Relaxed structures: Im-3m W(111) on R-3m Sb(0001)

1 cell of W(111) on 1 of Sb(0001), with [1-10] along [1-210]; the film is strained by −3.1% and −3.1% in the plane and +2.9% along its normal. The learned potential PET-MAD placed the film on the substrate, for up to three pairs of terminations. DFT then relaxed up to 6 Å on each side of the interface, with the rest of the substrate held and the rest of the film rigid, and the same atoms of each slab alone.

The slab of R-3m Sb(0001) alone (Sb8), relaxed in r2SCAN+rVV10:
8
Lattice="4.3296 0 0 -2.1648 3.7496 0 0 0 25.92" pbc="T T F"
Sb 0.001 0.005 6.513
Sb 2.168 1.255 8.014
Sb 0.005 2.503 10.334
Sb 0 0 11.823
Sb 2.165 1.25 14.085
Sb -0.013 2.507 15.6
Sb 4.31 0.008 17.905
Sb 2.137 1.263 19.425

The strained slab of Im-3m W(111) alone (W13), relaxed in r2SCAN+rVV10:
13
Lattice="4.3296 0 0 -2.1648 3.7496 0 0 0 24" pbc="T T F"
W 4.303 0.002 6.588
W -0.012 2.493 7.368
W 2.159 1.24 8.165
W 2.152 3.743 9.168
W -0.011 2.492 10.093
W 2.154 1.243 11.049
W 2.151 3.744 11.999
W -0.013 2.494 12.938
W 2.153 1.243 13.879
W 2.154 3.743 14.823
W -0.01 2.491 15.783
W 2.156 1.242 16.635
W 2.156 3.742 17.405
